Relaxed point defects in ZnSiAs2 (I-42d)

Each is one defect in a periodic cell, named by the atoms that it adds and removes. Nearby atoms may have rearranged, and its site needn't be the most stable one. Unless it was free, the lattice is the bulk crystal's, which may come from another functional.

As in place of one Zn atom (As25Si12Zn11, charge +2, atomic moments summing to 0.6 μB), relaxed in r2SCAN:
48
Lattice="2.8028 -8.4085 -5.4631 2.8028 8.4085 -5.4631 8.4085 -2.8028 5.4631" pbc="T T T"
Zn 5.674 -2.834 -8.163
Si 8.417 -0.053 -8.175
Zn 5.532 2.833 -8.157
As 4.197 -4.262 -6.829
As 7.001 -1.336 -6.802
As 4.2 1.327 -6.812
Si 5.624 -5.585 -5.513
Zn 8.402 -2.824 -5.454
Si 5.6 0.002 -5.453
Zn 2.8 2.804 -5.459
Zn 8.388 2.79 -5.464
Si 11.161 0.036 -5.425
Si 5.641 5.569 -5.424
As 6.916 -4.213 -4.084
As 4.264 -1.405 -4.101
As 9.861 -1.408 -4.098
As 6.943 1.393 -4.094
As 4.276 4.186 -4.1
As 4.297 -6.948 -4.039
As 12.501 -4.275 -4.021
Zn 2.841 0.065 -2.773
Si 11.169 2.785 -2.763
Zn 8.39 5.55 -2.769
Zn 8.399 -5.594 -2.736
Si 5.595 -2.795 -2.736
Si 11.187 -2.764 -2.712
Zn 8.395 -0.005 -2.73
Si 5.611 2.789 -2.746
As 9.716 -9.658 -1.431
As 6.996 -7.069 -1.383
As 4.201 -4.137 -1.376
As 9.802 -4.137 -1.374
As 1.506 -1.536 -1.436
As 7 -1.469 -1.368
As 4.221 1.471 -1.361
As 9.814 1.457 -1.371
As 6.993 4.135 -1.376
Si 8.393 2.785 -0.058
Zn 11.209 -5.585 -0.007
Si 8.402 -2.798 -0.021
Zn 5.63 0.013 0.002
As 7.077 -4.208 1.338
As 9.743 -6.99 1.353
As 4.156 -1.392 1.363
As 9.734 -1.401 1.353
As 7.084 1.425 1.375
Si 8.445 0.025 2.695
As 8.411 -2.815 5.438
